Relaxed surfaces of ZnGeAg2S4 (I-42m)

Miller indices refer to the conventional cell with roughly a = 5.5 Å, c = 11.2 Å. A slab's termination, or an adsorbate's site, needn't be the most stable one. Unless it was free, the lattice is the bulk crystal's, which may come from another functional.

A (001) slab (6 Ag, 3 Ge, 12 S and 3 Zn atoms), relaxed in r2SCAN:
24
Lattice="5.32 0 0 0 5.32 0 0 0 32.5742" pbc="T T F"
Ag 0 2.66 8.237
S 1.645 1.175 8.879
S 3.675 4.145 8.879
Zn 0 0 10.179
Ge 2.66 2.66 10.244
S 3.992 1.416 11.549
S 1.328 3.904 11.549
Ag 2.66 0 13.189
Ag 0 2.66 13.324
S 1.299 1.26 14.966
S 4.021 4.06 14.966
Ge 0 0 16.287
Zn 2.66 2.66 16.287
S 4.021 1.26 17.608
S 1.299 4.06 17.608
Ag 0 2.66 19.25
Ag 2.66 0 19.385
S 1.328 1.416 21.025
S 3.992 3.904 21.025
Ge 2.66 2.66 22.33
Zn 0 0 22.396
S 3.675 1.175 23.695
S 1.645 4.145 23.695
Ag 0 2.66 24.337

A (001) slab (6 Ag, 3 Ge, 12 S and 3 Zn atoms), relaxed in r2SCAN with the first 12 atoms held:
24
Lattice="5.32 0 0 0 5.32 0 0 0 30.8654" pbc="T T F"
S 4.041 1.279 11.549
S 1.279 4.041 11.549
Ag 2.66 0 13.258
Ag 0 2.66 13.258
S 1.381 1.381 14.967
S 3.939 3.939 14.967
Zn 0 0 16.287
Ge 2.66 2.66 16.287
S 3.939 1.381 17.607
S 1.381 3.939 17.607
Ag 2.66 0 19.316
Ag 0 2.66 19.316
Ag 2.66 0 7.214
Ag 0 2.66 7.214
S 1.281 1.281 8.87
S 4.039 4.039 8.87
Ge 0 0 10.242
Zn 2.66 2.66 10.229
S 1.289 1.289 20.936
S 4.031 4.031 20.936
Ge 0 0 22.323
Zn 2.66 2.66 22.369
S 4.056 1.264 23.599
S 1.264 4.056 23.599
